Relaxed crystal structures

LiCaPd2Sb2 (P-3m1), relaxed in r2SCAN:
{"group": "P-3m1", "cell": {"a": 4.54, "c": 7.028}, "sites": [["Li", "1a", 0, 0, 0], ["Ca", "1b", 0, 0, 0.5], ["Pd", "2d", "1/3", "2/3", 0.1691], ["Sb", "2d", "1/3", "2/3", 0.7787]]}

LiScRh2 (Fm-3m), relaxed in r2SCAN:
{"group": "Fm-3m", "cell": {"a": 6.132}, "sites": [["Li", "4b", 0.5, 0.5, 0.5], ["Sc", "4a", 0, 0, 0], ["Rh", "8c", 0.25, 0.25, 0.25]]}

Li2Rh3Ge (R-3m), relaxed in r2SCAN:
{"group": "R-3m", "cell": {"a": 5.227, "c": 11.637}, "sites": [["Li", "6c", 0, 0, 0.3802], ["Rh", "9d", 0.5, 0, 0.5], ["Ge", "3a", 0, 0, 0]]}

LiTi2Ru3 (P-3m1), relaxed in r2SCAN:
{"group": "P-3m1", "cell": {"a": 4.259, "c": 5.228}, "sites": [["Li", "1a", 0, 0, 0], ["Ru", "1b", 0, 0, 0.5], ["Ti", "2d", "1/3", "2/3", 0.3225], ["Ru", "2d", "1/3", "2/3", 0.8276]]}

LiRu (Pm-3m), relaxed in r2SCAN:
{"group": "Pm-3m", "cell": {"a": 2.92}, "sites": [["Li", "1a", 0, 0, 0], ["Ru", "1b", 0.5, 0.5, 0.5]]}

LiTh2Ru3 (R-3m), relaxed in r2SCAN:
{"group": "R-3m", "cell": {"a": 5.477, "c": 12.748}, "sites": [["Th", "6c", 0, 0, 0.377], ["Ru", "9d", 0.5, 0, 0.5], ["Li", "3a", 0, 0, 0]]}

LiCaYIr3 (R3m), relaxed in r2SCAN:
{"group": "R3m", "cell": {"a": 5.357, "c": 12.718}, "sites": [["Ca", "3a", 0, 0, 0.376], ["Y", "3a", 0, 0, 0.6188], ["Ir", "9b", 0.5001, 0.4999, 0.5004], ["Li", "3a", 0, 0, 0.0008]]}

LiCaLaIr3 (R3m), relaxed in r2SCAN:
{"group": "R3m", "cell": {"a": 5.412, "c": 12.989}, "sites": [["Ca", "3a", 0, 0, 0.376], ["La", "3a", 0, 0, 0.618], ["Ir", "9b", 0.5005, 0.4995, 0.499], ["Li", "3a", 0, 0, -0.0004]]}

LiCaCeIr3 (R3m), relaxed in r2SCAN:
{"group": "R3m", "cell": {"a": 5.449, "c": 12.224}, "sites": [["Ca", "3a", 0, 0, 0.376], ["Ce", "3a", 0, 0, 0.6296], ["Ir", "9b", 0.5016, 0.4984, 0.4974], ["Li", "3a", 0, 0, -0.0031]]}

LiCaLaIr3 (R3m), relaxed in PBEsol:
{"group": "R3m", "cell": {"a": 5.371, "c": 12.85}, "sites": [["Ca", "3a", 0, 0, 0.376], ["La", "3a", 0, 0, 0.6194], ["Ir", "9b", 0.5006, 0.4994, 0.4992], ["Li", "3a", 0, 0, -0.0005]]}

LiMoTc2 (Fm-3m), relaxed in r2SCAN:
{"group": "Fm-3m", "cell": {"a": 6.049}, "sites": [["Li", "4b", 0.5, 0.5, 0.5], ["Mo", "4a", 0, 0, 0], ["Tc", "8c", 0.25, 0.25, 0.25]]}

LiRuRhGe (F-43m), relaxed in r2SCAN:
{"group": "F-43m", "cell": {"a": 5.87}, "sites": [["Ge", "4a", 0, 0, 0], ["Li", "4b", 0.5, 0.5, 0.5], ["Ru", "4c", 0.25, 0.25, 0.25], ["Rh", "4d", 0.75, 0.75, 0.75]]}

LiTaRu2 (Fm-3m), relaxed in r2SCAN:
{"group": "Fm-3m", "cell": {"a": 6.073}, "sites": [["Li", "4b", 0.5, 0.5, 0.5], ["Ta", "4a", 0, 0, 0], ["Ru", "8c", 0.25, 0.25, 0.25]]}
